Relaxed point defects in Sn11Ni10K18O40 (P1)

Each is one defect in a periodic cell, named by the atoms that it adds and removes. Nearby atoms may have rearranged, and its site needn't be the most stable one. Unless it was free, the lattice is the bulk crystal's, which may come from another functional.

One Sn vacancy (K18Ni10O40Sn10, net moment 2 μB), relaxed in r2SCAN+U:
78
Lattice="-9.5063 0.0014 0.0008 -1.0583 4.2175 -8.4865 11.563 -4.7351 -16.9456" pbc="T T T"
O 9.427 -0.59 -23.219
Sn 7.386 -0.551 -22.706
O 5.274 -0.483 -22.3
K 1.737 -1.975 -21.925
O 7.342 -1.657 -20.888
Sn 5.279 -1.612 -20.519
O 3.265 -1.483 -20.055
O 5.281 0.254 -19.523
K -1.475 0.394 -19.269
Sn 3.173 0.387 -19.204
O 1.116 0.374 -18.911
O 5.318 -2.783 -18.728
K 8.031 -2.65 -18.509
Ni 3.138 -2.67 -18.334
O 1.073 -2.632 -17.907
O 3.144 -0.732 -17.386
Sn 1.011 -0.684 -17.077
K 5.887 -0.701 -17.073
O -1.023 -0.603 -16.831
O 2.939 -3.847 -16.562
Ni 1.008 -3.719 -16.316
K 5.754 -3.706 -16.167
O 1.033 1.178 -16.175
O 8.576 -3.635 -16.048
Ni -1.053 1.307 -15.897
K 3.624 1.356 -15.805
O -3.234 1.441 -15.538
O 1.058 -1.996 -15.394
Ni -1.072 -1.729 -15.02
K 3.677 -1.96 -14.94
O 6.326 -1.613 -14.671
O -1.108 0.205 -14.062
Sn -3.144 0.257 -13.779
K 1.536 0.283 -13.707
O 4.251 0.286 -13.449
O -1.066 -2.934 -13.273
K 1.631 -3.02 -12.935
Ni 6.364 -2.764 -12.915
O -3.178 2.199 -12.875
K -0.54 2.424 -12.579
O 4.248 -2.681 -12.462
Ni -5.331 2.323 -12.493
O 2.082 2.412 -12.148
O -3.207 -0.8 -11.931
K -0.489 -0.819 -11.696
Sn 4.176 -0.738 -11.6
O 2.14 -0.742 -11.338
O -5.32 1.104 -10.7
Ni 2.101 1.196 -10.399
K -2.732 1.368 -10.412
O -0.102 1.374 -10.073
O 4.259 -1.934 -9.816
K -2.601 -1.87 -9.547
Ni 2.06 -1.811 -9.479
O -7.472 3.22 -9.368
O -0.014 -1.718 -9.215
K -4.786 3.223 -9.174
Sn -0.061 3.266 -9.103
O -2.146 3.539 -8.834
O 2.012 0.109 -8.573
Sn -0.028 0.136 -8.313
K -4.878 0.241 -8.216
O -2.159 0.222 -8.031
O -0.119 2.055 -7.439
Ni -2.252 2.181 -7.093
K -7.047 2.184 -6.858
O -4.303 2.358 -6.698
O -0.114 -0.913 -6.499
Sn -2.198 -0.829 -6.152
K 2.56 -0.829 -6.114
O -4.241 -0.793 -5.844
O -2.201 1.042 -5.336
Ni -4.222 1.111 -4.913
O -6.385 1.253 -4.477
O -4.264 -0.014 -3.062
K -1.502 0.382 -2.943
Sn -6.299 0.042 -2.752
O -8.393 0.176 -2.369
